Relaxed crystal structures

Y3O5 (P63/mcm), relaxed in r2SCAN:
{"group": "P6_3/mcm", "cell": {"a": 6.851, "c": 4.801}, "sites": [["Y", "6g", 0.3539, 0, 0.25], ["O", "4d", "1/3", "2/3", 0], ["O", "6g", 0.716, 0, 0.25]]}

Y3O5 (C2/m), relaxed in r2SCAN:
{"group": "C2/m", "cell": {"a": 13.444, "b": 3.572, "c": 8.944, "beta": 97.91}, "sites": [["Y", "4i", 0.6364, 0, 0.4813], ["Y", "4i", 0.6889, 0, 0.1377], ["Y", "4i", 0.9558, 0, 0.2173], ["O", "4i", 0.1309, 0, 0.2956], ["O", "4i", 0.8298, 0, 0.0266], ["O", "4i", 0.8036, 0, 0.3682], ["O", "4i", 0.4743, 0, 0.358], ["O", "4i", 0.5126, 0, 0.0816]]}

Y16O21(O2)3 (R3), no spin, relaxed in r2SCAN:
{"group": "R3", "cell": {"a": 15.175, "c": 9.329}, "sites": [["Y", "3a", 0, 0, 0.5], ["Y", "9b", 0.3292, 0.1595, 0.1856], ["Y", "9b", 0.1059, 0.1756, 0.1518], ["Y", "9b", 0.8968, 0.833, 0.8534], ["Y", "9b", 0.8907, 0.3173, 0.8625], ["Y", "9b", 0.11, 0.686, 0.1475], ["O", "9b", 0.9265, 0.0793, 0.6166], ["O", "9b", 0.0805, 0.9254, 0.387], ["O", "9b", 0.1733, 0.6031, 0.5715], ["O", "9b", 0.832, 0.3986, 0.4455], ["O", "9b", 0.3988, 0.3358, 0.5751], ["O", "9b", 0.6046, 0.6638, 0.4339], ["O", "9b", 0.4799, 0.0066, 0.7566], ["O", "9b", 0.529, 0.0079, 0.2196], ["O", "9b", 0.4968, 0.9228, 0.3204]]}

Y3O5 (C2/m), relaxed in r2SCAN:
{"group": "C2/m", "cell": {"a": 13.111, "b": 3.758, "c": 12.938, "beta": 134.24}, "sites": [["Y", "4i", 0.1075, 0, 0.9286], ["Y", "4i", 0.2749, 0, 0.7503], ["Y", "4i", 0.4156, 0, 0.5725], ["O", "4i", 0.0715, 0, 0.0766], ["O", "4i", 0.2642, 0, 0.919], ["O", "4i", 0.4764, 0, 0.7839], ["O", "4i", 0.6404, 0, 0.6548], ["O", "4i", 0.8144, 0, 0.4773]]}

Y3O5 (C2/m), relaxed in r2SCAN:
{"group": "C2/m", "cell": {"a": 19.347, "b": 3.694, "c": 5.992, "beta": 87.39}, "sites": [["Y", "4i", 0.5628, 0, 0.281], ["Y", "4i", 0.1137, 0, 0.7575], ["Y", "4i", 0.2254, 0, 0.2501], ["O", "4i", 0.5534, 0, 0.6638], ["O", "4i", 0.6692, 0, 0.0033], ["O", "4i", 0.1171, 0, 0.3762], ["O", "4i", 0.2238, 0, 0.6492], ["O", "4i", 0.0319, 0, 0.0608]]}

Y3O5 (P-3m1), relaxed in r2SCAN:
{"group": "P-3m1", "cell": {"a": 3.671, "c": 18.578}, "sites": [["Y", "2d", "1/3", "2/3", 0.1076], ["Y", "2d", "1/3", "2/3", 0.4215], ["Y", "2d", "1/3", "2/3", 0.7347], ["O", "2d", "1/3", "2/3", 0.2325], ["O", "2d", "1/3", "2/3", 0.5461], ["O", "2d", "1/3", "2/3", 0.8587], ["O", "2c", 0, 0, 0.3434], ["O", "2c", 0, 0, 0.0398]]}

Y3O5 (C2/m), relaxed in r2SCAN:
{"group": "C2/m", "cell": {"a": 6.363, "b": 3.733, "c": 17.879, "beta": 93.21}, "sites": [["Y", "4i", 0.2783, 0, 0.0956], ["Y", "4i", 0.3198, 0, 0.4191], ["Y", "4i", 0.3613, 0, 0.742], ["O", "4i", 0.2975, 0, 0.2255], ["O", "4i", 0.339, 0, 0.548], ["O", "4i", 0.3809, 0, 0.8722], ["O", "4i", -0.0209, 0, 0.3386], ["O", "4i", 0.9098, 0, 0.0244]]}

Y3O5 (C2/m), relaxed in r2SCAN:
{"group": "C2/m", "cell": {"a": 6.335, "b": 11.339, "c": 6.034, "beta": 94.71}, "sites": [["Y", "4i", 0.3247, 0, 0.2565], ["Y", "8j", 0.3088, 0.3315, 0.2609], ["O", "4i", 0.3417, 0, 0.6376], ["O", "8j", 0.3394, 0.3354, 0.6482], ["O", "4g", 0, 0.3326, 0], ["O", "4i", 0.9073, 0, 0.0649]]}

Y3O5 (C2/m), relaxed in r2SCAN:
{"group": "C2/m", "cell": {"a": 19.073, "b": 3.74, "c": 8.479, "beta": 134.42}, "sites": [["Y", "4i", 0.6528, 0, 0.2665], ["Y", "4i", 0.0234, 0, 0.7423], ["Y", "4i", 0.3109, 0, 0.2482], ["O", "4i", 0.4439, 0, 0.6672], ["O", "4i", 0.6774, 0, 0.0113], ["O", "4i", 0.239, 0, 0.3655], ["O", "4i", 0.1013, 0, 0.6388], ["O", "4i", 0.052, 0, 0.0606]]}

Y3O5 (P21/c), relaxed in r2SCAN:
{"group": "P2_1/a", "cell": {"a": 6.328, "b": 3.756, "c": 17.9, "beta": 89.26}, "sites": [["Y", "4e", 0.3606, 0.0082, 0.0963], ["Y", "4e", 0.335, -0.0042, 0.4194], ["Y", "4e", 0.307, 0.0078, 0.7415], ["O", "4e", 0.3562, 0.0085, 0.2259], ["O", "4e", 0.3283, -0.0043, 0.5479], ["O", "4e", 0.3001, 0.0123, 0.8712], ["O", "4e", 0.0138, -0.0104, 0.339], ["O", "4e", 0.0671, 0.1384, 0.0167]]}

Y3O5 (P21/m), relaxed in r2SCAN:
{"group": "P2_1/m", "cell": {"a": 19.354, "b": 3.695, "c": 5.98, "beta": 87.38}, "sites": [["Y", "2e", 0.9744, 0.25, 0.2663], ["Y", "2e", 0.152, 0.75, 0.2952], ["Y", "2e", 0.3144, 0.25, 0.2643], ["Y", "2e", 0.4751, 0.75, 0.2525], ["Y", "2e", 0.636, 0.25, 0.2382], ["Y", "2e", 0.7973, 0.75, 0.2283], ["O", "2e", 0.2061, 0.25, 0.3901], ["O", "2e", 0.3654, 0.75, 0.3656], ["O", "2e", 0.5266, 0.25, 0.3527], ["O", "2e", 0.6873, 0.75, 0.3375], ["O", "2e", 0.8579, 0.25, 0.3207], ["O", "2e", 0.0365, 0.75, 0.3578], ["O", "2e", 0.121, 0.25, 0.0734], ["O", "2e", 0.0566, 0.25, 0.9545], ["O", "2e", 0.2586, 0.75, 0.0179], ["O", "2e", 0.4198, 0.25, 0.0074]]}

Y3O5 (C2), relaxed in r2SCAN:
{"group": "I2", "cell": {"a": 10.655, "b": 10.679, "c": 10.569, "beta": 91.22}, "sites": [["Y", "4c", -0.0064, 0.2541, 0.2614], ["Y", "4c", -0.0031, 0.75, 0.7592], ["Y", "2b", 0, 0.0318, 0.5], ["Y", "2b", 0, 0.5345, 0.5], ["Y", "2a", 0, 0.4609, 0], ["Y", "4c", 0.7181, -0.001, 0.2527], ["Y", "4c", 0.7789, -0.0121, 0.747], ["Y", "4c", 0.7402, 0.2513, 0.9766], ["Y", "4c", 0.7572, 0.7536, 0.031], ["O", "4c", 0.1369, 0.1437, 0.372], ["O", "4c", 0.1311, 0.3769, 0.1501], ["O", "4c", 0.9045, 0.3798, 0.3928], ["O", "4c", 0.8432, 0.8375, 0.8664], ["O", "4c", 0.8585, 0.6045, 0.647], ["O", "4c", 0.0962, 0.6149, 0.8958], ["O", "4c", 0.3614, 0.8461, 0.6206], ["O", "4c", 0.3676, 0.6128, 0.8513], ["O", "4c", 0.0702, 0.1152, 0.0811], ["O", "4c", 0.6355, 0.1493, 0.1227], ["O", "4c", 0.6442, 0.3732, 0.3249], ["O", "4c", 0.4011, 0.3765, 0.1027], ["O", "2a", 0, 0.044, 0]]}

Y3O5 (C2/m), relaxed in r2SCAN:
{"group": "C2/m", "cell": {"a": 13.693, "b": 3.559, "c": 35.849, "beta": 100.99}, "sites": [["Y", "4i", 0.1338, 0, 0.0115], ["Y", "4i", 0.5182, 0, 0.0776], ["Y", "4i", 0.7834, 0, 0.1013], ["Y", "4i", 0.1691, 0, 0.169], ["Y", "4i", 0.4417, 0, 0.188], ["Y", "4i", 0.1249, 0, 0.2559], ["Y", "4i", 0.8047, 0, 0.347], ["Y", "4i", 0.5266, 0, 0.3343], ["Y", "4i", 0.8532, 0, 0.2625], ["Y", "4i", 0.1847, 0, 0.4122], ["Y", "4i", 0.4628, 0, 0.4254], ["Y", "4i", 0.136, 0, 0.4971], ["O", "4i", 0.6581, 0, 0.0507], ["O", "4i", -0.0063, 0, 0.0384], ["O", "4i", 0.3077, 0, 0.1414], ["O", "4i", 0.6452, 0, 0.1285], ["O", "4i", 0.3381, 0, 0.0658], ["O", "4i", 0.3122, 0, 0.0241], ["O", "4i", 0.9923, 0, 0.1531], ["O", "4i", 0.9627, 0, 0.1117], ["O", "4i", 0.6143, 0, 0.2081], ["O", "4i", 0.2917, 0, 0.2258], ["O", "4i", 0.9619, 0, 0.2242], ["O", "4i", 0.9947, 0, 0.38], ["O", "4i", 0.3634, 0, 0.3108], ["O", "4i", 0.6698, 0, 0.373], ["O", "4i", 0.6987, 0, 0.2887], ["O", "4i", 0.022, 0, 0.2982], ["O", "4i", 0.6264, 0, 0.448], ["O", "4i", 0.3202, 0, 0.3862], ["O", "4i", 0.294, 0, 0.47], ["O", "4i", 0.97, 0, 0.4622]]}

Y3O5 (C2/m), relaxed in r2SCAN:
{"group": "C2/m", "cell": {"a": 13.749, "b": 3.564, "c": 44.875, "beta": 102.25}, "sites": [["Y", "4i", 0.1938, 0, 0.0265], ["Y", "4i", 0.8501, 0, 0.0982], ["Y", "4i", 0.4622, 0, 0.0451], ["Y", "4i", 0.5043, 0, 0.1708], ["Y", "4i", 0.1169, 0, 0.1166], ["Y", "4i", 0.7738, 0, 0.1865], ["Y", "4i", 0.1577, 0, 0.2377], ["Y", "4i", 0.4404, 0, 0.2462], ["Y", "4i", 0.113, 0, 0.3054], ["Y", "4i", 0.797, 0, 0.3776], ["Y", "4i", 0.5178, 0, 0.367], ["Y", "4i", 0.8415, 0, 0.3092], ["Y", "4i", 0.1803, 0, 0.4296], ["Y", "4i", 0.4594, 0, 0.4401], ["Y", "4i", 0.136, 0, 0.4978], ["O", "4i", 0.3325, 0, 0.0049], ["O", "4i", 0.0144, 0, 0.0167], ["O", "4i", 0.9878, 0, 0.0765], ["O", "4i", 0.3237, 0, 0.0669], ["O", "4i", 0.6706, 0, 0.0881], ["O", "4i", 0.6416, 0, 0.0547], ["O", "4i", 0.6431, 0, 0.1468], ["O", "4i", 0.9791, 0, 0.1394], ["O", "4i", 0.3281, 0, 0.1599], ["O", "4i", 0.2988, 0, 0.1265], ["O", "4i", 0.9659, 0, 0.2091], ["O", "4i", 0.2917, 0, 0.2167], ["O", "4i", 0.6384, 0, 0.2071], ["O", "4i", 0.6016, 0, 0.2664], ["O", "4i", 0.2676, 0, 0.2838], ["O", "4i", 0.944, 0, 0.2758], ["O", "4i", 0.9887, 0, 0.4035], ["O", "4i", 0.3142, 0, 0.4091], ["O", "4i", 0.6629, 0, 0.3982], ["O", "4i", 0.3536, 0, 0.3489], ["O", "4i", 0.6841, 0, 0.3317], ["O", "4i", 0.008, 0, 0.3373], ["O", "4i", 0.6235, 0, 0.4583], ["O", "4i", 0.2919, 0, 0.476], ["O", "4i", 0.9678, 0, 0.4696]]}

Y3O5 (C2/m), relaxed in r2SCAN:
{"group": "C2/m", "cell": {"a": 13.755, "b": 3.577, "c": 17.955, "beta": 102.91}, "sites": [["Y", "4i", 0.0224, 0, 0.1586], ["Y", "4i", 0.0389, 0, 0.6525], ["Y", "4i", 0.2924, 0, 0.1978], ["Y", "4i", 0.3222, 0, 0.6741], ["Y", "4i", 0.3643, 0, 0.5039], ["Y", "4i", 0.3671, 0, 0.9774], ["O", "4i", 0.1229, 0, 0.3978], ["O", "4i", 0.1541, 0, 0.8681], ["O", "4i", 0.1578, 0, 0.2493], ["O", "4i", 0.1603, 0, 0.0983], ["O", "4i", 0.1844, 0, 0.9518], ["O", "4i", 0.1886, 0, 0.7265], ["O", "4i", 0.2095, 0, 0.5598], ["O", "4i", 0.4671, 0, 0.422], ["O", "4i", 0.4855, 0, 0.2547], ["O", "4i", 0.4969, 0, 0.08]]}
